Relaxed structures: HfSi2 on BP(001)

The contact is strained to fit the semiconductor's face, in one or more orientations, and the learned potential PET-MAD chose the terminations. DFT then relaxed each cell, with the semiconductor's middle held.

A periodic cell with two interfaces (B45Hf24P51Si40), relaxed in r2SCAN:
160
Lattice="3.2046 6.4092 0 -6.4092 3.2046 0 1.047 -0.2231 43.1808" pbc="T T T"
B 0 0 0
B -3.205 3.205 0
B 0 3.205 0
B -3.205 6.409 0
B 0 6.409 0
P 0 1.602 1.133
P -3.205 4.807 1.133
P 0 4.807 1.133
P -3.205 8.011 1.133
P 0 8.011 1.133
B -1.602 1.602 2.266
B -4.807 4.807 2.266
B -1.602 4.807 2.266
B 1.602 4.807 2.266
B -1.602 8.011 2.266
P -4.807 3.205 3.399
P -1.602 3.205 3.399
P 1.602 3.205 3.399
P -1.602 6.409 3.399
P 1.602 6.409 3.399
B -3.208 3.212 4.534
B 0.001 3.207 4.524
B -3.205 6.404 4.527
B 0.002 6.416 4.536
B 3.205 6.403 4.533
P 0.005 1.606 5.651
P -3.204 4.814 5.672
P -0.001 4.807 5.659
P -3.197 7.993 5.664
P -0.009 8.026 5.671
B -1.594 1.651 6.77
B -4.812 4.776 6.798
B -1.597 4.846 6.805
B 1.606 4.775 6.775
B -1.611 7.995 6.83
P 1.616 6.428 7.809
P 1.601 3.147 7.929
P -1.6 3.278 7.931
P -4.817 3.177 7.962
P -1.591 6.411 8.013
B 0.12 6.416 9.037
B 3.129 6.416 9.002
B -3.202 3.21 9.085
B 0.006 3.237 9.079
B -3.238 6.345 9.132
P -0.325 1.629 10.14
P -3.583 8.02 10.086
P -2.738 1.604 10.163
P 0.452 4.863 10.191
P -3.329 4.72 10.335
Hf -0.487 6.361 12.343
Hf 1.066 1.584 12.365
Hf -2.165 3.209 12.363
Hf 2.605 4.794 12.599
Si -2.919 5.617 13.013
Si -1.335 0.797 13.123
Si -4.567 2.384 13.15
Si 0.215 3.944 13.23
Si -3.733 4.025 14.641
Si -0.572 2.367 14.745
Si 1.022 5.621 14.719
Si -2.155 7.16 14.682
Hf 0.262 -0.023 15.521
Hf -2.978 1.605 15.545
Hf 1.843 3.188 15.55
Hf -1.356 4.788 15.579
Si 1.045 1.589 17.661
Si -2.159 3.19 17.677
Si 0.245 3.993 17.666
Si 2.654 4.794 17.666
Si -2.96 5.596 17.672
Si -0.559 6.4 17.675
Si 1.849 7.202 17.658
Si -1.361 8.799 17.662
Hf -0.555 2.39 19.811
Hf -3.763 3.994 19.811
Hf 1.05 5.599 19.801
Hf -2.159 7.205 19.808
Si 1.85 3.196 20.62
Si -1.357 4.799 20.622
Si 3.448 6.399 20.626
Si 0.245 8 20.624
Si 1.052 1.592 22.152
Si -2.162 3.198 22.15
Si 2.648 4.797 22.156
Si -0.556 6.399 22.154
Hf 0.244 3.996 22.942
Hf 1.848 7.2 22.947
Hf -2.955 5.602 22.965
Hf -1.357 8.799 22.963
Si -0.554 2.395 25.094
Si 1.841 3.21 25.101
Si -3.758 3.996 25.086
Si -1.339 4.806 25.095
Si 1.045 5.599 25.091
Si 3.444 6.396 25.098
Si -2.156 7.205 25.12
Si 0.246 7.991 25.093
Hf 1.048 1.583 27.192
Hf -2.174 3.196 27.196
Hf -0.468 6.355 27.249
Hf 2.555 4.84 27.256
Si -2.914 5.683 27.951
Si -1.408 8.71 27.97
Si -1.271 0.972 28.334
Si 0.167 3.855 28.294
Si -3.734 3.975 29.236
Si 1.064 5.596 29.599
Si -2.168 7.201 29.68
Hf 1.886 3.094 30.323
Hf 3.491 6.452 30.341
Hf -1.363 4.76 30.399
Hf 0.193 8.099 30.387
Si -0.576 2.37 31.141
P -3.745 4.083 31.487
P -0.614 5.733 32.929
P 2.719 5.751 32.94
P 2.583 3.471 32.968
P -3.677 2.626 33.051
P -0.585 3.358 33.158
B 1.065 6.085 34.033
B -2.199 6.162 34.061
B -2.126 9.283 34.104
B -2.169 2.992 34.199
B 1.062 3.068 34.156
P -2.132 1.315 35.201
P 1.056 1.358 35.172
P -2.237 4.597 35.278
P 1.047 4.599 35.325
P -2.119 7.73 35.271
B -0.535 1.344 36.339
B -3.803 4.581 36.396
B -0.587 4.6 36.398
B 2.67 4.571 36.409
B -0.525 7.753 36.381
P -3.762 2.967 37.507
P -0.565 2.964 37.492
P -3.776 6.177 37.531
P -0.556 6.181 37.536
P 2.67 6.181 37.518
B -2.159 2.976 38.64
B 1.034 2.981 38.648
B -5.354 2.976 38.653
B -2.164 6.184 38.657
B 1.055 6.183 38.651
P -2.158 1.379 39.782
P 1.047 1.379 39.782
P -2.158 4.584 39.782
P 1.047 4.584 39.782
P -2.158 7.788 39.782
B -0.555 1.379 40.915
B -3.76 4.584 40.915
B -0.555 4.584 40.915
B 2.649 4.584 40.915
B -0.555 7.788 40.915
P -3.76 2.981 42.048
P -0.555 2.981 42.048
P -3.76 6.186 42.048
P -0.555 6.186 42.048
P 2.649 6.186 42.048

A periodic cell with two interfaces (B45Hf16P51Si24), relaxed in r2SCAN:
136
Lattice="3.2046 6.4092 0 -6.4092 3.2046 0 -3.5526 -0.8178 35.3681" pbc="T T T"
B 0 0 0
B -3.205 3.205 0
B 0 3.205 0
B -3.205 6.409 0
B 0 6.409 0
P -3.205 1.602 1.133
P 0 1.602 1.133
P -3.205 4.807 1.133
P 0 4.807 1.133
P -3.205 8.011 1.133
B -1.602 1.602 2.266
B -4.807 4.807 2.266
B -1.602 4.807 2.266
B 1.602 4.807 2.266
B -1.602 8.011 2.266
P -4.807 3.205 3.399
P -1.602 3.205 3.399
P -4.807 6.409 3.399
P -1.602 6.409 3.399
P 1.602 6.409 3.399
B -6.409 3.206 4.544
B -3.208 3.21 4.542
B -0.001 3.2 4.521
B -3.203 6.411 4.527
B 0.005 6.417 4.532
P 0.004 4.8 5.633
P -3.202 1.61 5.685
P 0.001 1.615 5.679
P -3.208 4.823 5.671
P -3.202 7.999 5.669
B -1.593 1.615 6.829
B -4.81 4.834 6.824
B -1.577 4.827 6.758
B 1.585 4.774 6.769
B -1.607 8.009 6.82
P -4.812 3.224 7.934
P -1.601 3.288 7.93
P 1.596 6.341 7.889
P -1.567 6.376 7.935
P -4.824 6.44 7.998
B -6.439 3.163 9.028
B -3.204 3.256 9.033
B -3.159 6.385 9.066
B 0.047 6.384 9.074
B -0.046 3.309 9.166
P -0.569 1.533 10.052
P -2.876 1.64 10.088
P -2.728 7.945 10.168
P -3.478 4.808 10.264
P -0.033 4.939 10.464
Hf -5.493 5.809 11.783
Hf -4.096 9.072 11.846
Hf -2.223 5.946 12.246
Hf -3.889 2.77 12.276
Si -1.332 3.484 13.058
Si 0.19 6.784 13.157
Si -6.153 4.061 13.692
Si -4.578 7.244 13.707
Si -3.944 4.919 14.037
Si -2.396 8.135 14.024
Si -2.539 2.187 14.734
Si -0.953 5.342 14.722
Hf -1.547 -0.285 15.371
Hf 0.059 2.913 15.378
Hf -3.076 6.481 16.049
Hf -4.674 3.277 16.051
Si -3.717 0.784 16.661
Si -2.106 3.989 16.661
Si -7.008 4.444 17.326
Si -5.408 7.65 17.332
Si -6.454 2.161 17.71
Si -4.85 5.367 17.712
Si -3.325 2.585 18.391
Si -1.711 5.809 18.402
Hf -2.346 0.111 19.036
Hf -0.753 3.316 19.002
Hf -5.492 3.685 19.66
Hf -3.893 6.892 19.694
Si -4.504 1.218 20.311
Si -2.931 4.351 20.286
Si -1.417 1.662 21.027
Si 0.217 4.831 21.045
Si -7.175 2.572 21.38
Si -5.647 5.721 21.37
Si -2.503 6.139 21.872
Si -4.135 3.031 22.023
Hf -3.113 0.523 22.639
Hf -1.652 3.771 22.828
Hf -4.65 7.212 23.187
Hf -6.233 4.124 23.388
P -2.116 7.285 23.996
P -1.959 2.295 25.035
P -8.332 2.425 25.135
P -1.935 5.408 25.114
P -5.129 5.654 25.198
P -5.179 2.593 25.263
B -6.77 2.433 26.35
B -3.528 2.405 26.274
B -3.525 5.543 26.298
B -6.771 5.577 26.266
B -0.343 5.594 26.261
P -3.565 0.789 27.406
P -6.763 7.194 27.411
P -3.542 7.182 27.422
P -6.765 4.015 27.466
P -3.526 3.981 27.453
B -5.153 7.177 28.547
B -5.153 0.791 28.563
B -8.375 4.002 28.566
B -5.148 3.99 28.577
B -1.936 3.997 28.578
P -8.364 2.384 29.687
P -5.154 2.387 29.703
P -1.951 2.391 29.708
P -5.15 5.592 29.704
P -1.946 5.598 29.703
B -6.76 2.386 30.83
B -3.553 2.389 30.838
B -6.755 5.589 30.837
B -3.549 5.595 30.837
B -0.345 5.591 30.833
P -3.553 0.785 31.969
P -6.757 3.989 31.969
P -3.553 3.989 31.969
P -6.757 7.194 31.969
P -3.553 7.194 31.969
B -5.155 0.785 33.102
B -8.359 3.989 33.102
B -5.155 3.989 33.102
B -1.95 3.989 33.102
B -5.155 7.194 33.102
P -8.359 2.387 34.235
P -5.155 2.387 34.235
P -1.95 2.387 34.235
P -5.155 5.591 34.235
P -1.95 5.591 34.235
